Relaxed structures: I4/m Hf5Te4(110) on P3121 Te(10-10)

4 cells of Hf5Te4(110) on 4 of Te(10-10), with [1-1-1] along [1-21-3]; the film is strained by −2.1% and −4.5% in the plane and +2.6% along its normal. The learned potential PET-MAD placed the film on the substrate, for up to three pairs of terminations. DFT then relaxed up to 6 Å on each side of the interface, with the rest of the substrate held and the rest of the film rigid, and the same atoms of each slab alone.

The interface (40 Hf and 104 Te atoms), relaxed in r2SCAN+rVV10:
144
Lattice="4.4666 5.9503 0 -13.3997 5.9503 0 0 0 50.4" pbc="T T F"
Te -10.651 5.838 6.614
Te -6.185 5.838 6.614
Te -1.718 5.838 6.614
Te 2.749 5.838 6.614
Te -3.398 1.902 7.526
Te 1.069 1.902 7.526
Te -7.864 7.852 7.526
Te -3.398 7.852 7.526
Te -6.116 3.876 8.638
Te -1.65 3.876 8.638
Te 2.817 3.876 8.638
Te -6.116 9.826 8.638
Te -12.827 5.936 10.534
Te -8.361 5.936 10.534
Te -3.894 5.936 10.534
Te 0.573 5.936 10.534
Te -1.185 1.983 11.547
Te -10.118 7.934 11.547
Te -5.651 7.934 11.547
Te -1.185 7.934 11.547
Te -8.341 3.967 12.574
Te -3.874 3.967 12.574
Te 0.592 3.967 12.574
Te -8.341 9.917 12.574
Te -10.574 5.95 14.39
Te -6.107 5.95 14.39
Te -1.641 5.95 14.39
Te 2.826 5.95 14.39
Te -3.418 1.983 15.416
Te 1.048 1.983 15.416
Te -7.885 7.934 15.416
Te -3.418 7.934 15.416
Te -6.107 3.967 16.442
Te -1.641 3.967 16.442
Te 2.826 3.967 16.442
Te -6.107 9.917 16.442
Te -12.807 5.95 18.258
Te -8.341 5.95 18.258
Te -3.874 5.95 18.258
Te 0.592 5.95 18.258
Te -1.185 1.983 19.284
Te -10.118 7.934 19.284
Te -5.651 7.934 19.284
Te -1.185 7.934 19.284
Te -8.341 3.967 20.31
Te -3.874 3.967 20.31
Te 0.592 3.967 20.31
Te -8.341 9.917 20.31
Te -10.574 5.95 22.126
Te -6.107 5.95 22.126
Te -1.641 5.95 22.126
Te 2.826 5.95 22.126
Te -3.418 1.983 23.152
Te 1.048 1.983 23.152
Te -7.885 7.934 23.152
Te -3.418 7.934 23.152
Te -6.146 3.981 24.115
Te 2.831 4.005 24.112
Te -6.114 9.904 24.121
Te -1.572 4.206 24.28
Te 0.117 6.259 25.681
Te -0.016 0.767 26.088
Te -9.258 6.373 26.254
Te -5.218 7.401 26.444
Te 1.678 2.618 27.246
Te -7.596 8.212 27.502
Te -4.369 4.794 27.695
Te -0.271 4.517 27.903
Te -6.903 3.661 28.209
Te -3.522 2.032 28.408
Te -10.304 4.895 28.441
Te 3.813 5.736 28.676
Hf -5.042 3.327 30.457
Hf -1.74 1.781 30.64
Hf -8.382 4.817 30.602
Hf -11.851 6.29 30.552
Te 0.792 3.058 30.916
Te -2.503 4.562 30.932
Te -5.869 6.105 30.874
Te -9.264 7.546 30.858
Te 0.275 6.732 31.646
Te -3.034 8.231 31.572
Te -6.425 9.721 31.591
Te 3.626 5.223 31.763
Hf -7.333 7.394 33.039
Hf -0.618 4.396 33.094
Hf -3.961 5.916 33.054
Hf -10.678 8.84 33.074
Hf -6.563 4.518 33.411
Hf -9.904 5.985 33.425
Hf 0.131 1.517 33.472
Hf -3.229 3.027 33.45
Hf -4.672 9.087 33.833
Hf 1.99 6.113 33.903
Hf -1.339 7.604 33.863
Hf -7.994 10.547 33.894
Te 1.124 3.785 35.299
Te -2.237 5.283 35.289
Te -5.586 6.763 35.263
Te -8.926 8.242 35.284
Hf -1.368 2.665 36.013
Hf -4.718 4.153 36.013
Hf -8.068 5.64 36.013
Hf -11.418 7.128 36.013
Te 3.906 5.871 36.057
Te 0.556 7.359 36.057
Te -2.793 8.847 36.057
Te -6.143 10.334 36.057
Hf -0.041 1.139 38.632
Hf -3.391 2.627 38.632
Te -0.848 3.883 38.589
Hf -6.741 4.115 38.632
Te -4.198 5.371 38.589
Hf -10.091 5.602 38.632
Te -7.548 6.858 38.589
Te -10.898 8.346 38.589
Te 1.955 5.975 39.376
Te -1.395 7.463 39.376
Te -4.745 8.95 39.376
Te -8.095 10.438 39.376
Hf 1.057 3.665 40.794
Hf -2.293 5.153 40.794
Hf -5.643 6.641 40.794
Hf -8.993 8.128 40.794
Hf -1.547 2.26 41.142
Hf -4.896 3.748 41.142
Hf -8.246 5.235 41.142
Hf -11.596 6.723 41.142
Hf 3.67 5.312 41.62
Hf 0.32 6.8 41.62
Hf -3.03 8.287 41.62
Hf -6.38 9.775 41.62
Te -0.553 4.534 43.092
Te -3.903 6.022 43.092
Te -7.253 7.509 43.092
Te -10.603 8.997 43.092
Hf 0.285 1.866 43.417
Hf -3.065 3.354 43.417
Hf -6.415 4.841 43.417
Hf -9.765 6.329 43.417
Te 2.238 6.627 43.82
Te -1.112 8.115 43.82
Te -4.462 9.603 43.82
Te -7.812 11.09 43.82

The strained slab of I4/m Hf5Te4(110) alone (40 Hf and 32 Te atoms), relaxed in r2SCAN+rVV10:
72
Lattice="4.4666 5.9503 0 -13.3997 5.9503 0 0 0 26.88" pbc="T T F"
Te 0.841 3.109 6.917
Te -2.509 4.597 6.916
Te -5.859 6.084 6.917
Te -9.208 7.572 6.916
Hf -1.683 1.916 7.33
Hf -5.032 3.403 7.33
Hf -8.383 4.891 7.33
Hf -11.732 6.378 7.33
Te 3.628 5.198 7.681
Te 0.278 6.685 7.681
Te -3.072 8.173 7.681
Te -6.422 9.66 7.681
Hf -0.594 4.436 9.146
Hf -3.944 5.924 9.146
Hf -7.294 7.411 9.146
Hf -10.644 8.899 9.146
Hf 0.139 1.502 9.618
Hf -3.211 2.99 9.618
Hf -6.56 4.477 9.618
Hf -9.91 5.965 9.618
Hf 2.009 6.037 9.969
Hf -1.342 7.525 9.969
Hf -4.691 9.012 9.969
Hf -8.041 10.5 9.969
Te 1.115 3.755 11.394
Te -2.236 5.243 11.395
Te -5.585 6.731 11.394
Te -8.935 8.218 11.395
Hf -1.367 2.626 12.122
Hf -4.717 4.114 12.122
Hf -8.067 5.601 12.122
Hf -11.417 7.089 12.122
Te 3.908 5.832 12.167
Te 0.558 7.32 12.167
Te -2.792 8.808 12.167
Te -6.142 10.295 12.167
Hf -0.039 1.1 14.741
Hf -3.389 2.588 14.741
Te -0.847 3.844 14.698
Hf -6.739 4.076 14.741
Te -4.197 5.332 14.698
Hf -10.089 5.563 14.741
Te -7.547 6.819 14.698
Te -10.896 8.307 14.698
Te 1.956 5.936 15.485
Te -1.394 7.424 15.485
Te -4.743 8.911 15.485
Te -8.094 10.399 15.485
Hf 1.058 3.626 16.904
Hf -2.292 5.114 16.904
Hf -5.642 6.602 16.904
Hf -8.992 8.089 16.904
Hf -1.545 2.221 17.251
Hf -4.895 3.709 17.251
Hf -8.245 5.196 17.251
Hf -11.595 6.684 17.251
Hf 3.671 5.273 17.73
Hf 0.321 6.761 17.73
Hf -3.029 8.248 17.73
Hf -6.379 9.736 17.73
Te -0.552 4.495 19.201
Te -3.902 5.983 19.201
Te -7.252 7.47 19.201
Te -10.602 8.958 19.201
Hf 0.286 1.827 19.527
Hf -3.064 3.315 19.527
Hf -6.414 4.802 19.527
Hf -9.764 6.29 19.527
Te 2.239 6.588 19.929
Te -1.111 8.076 19.929
Te -4.46 9.564 19.929
Te -7.81 11.051 19.929
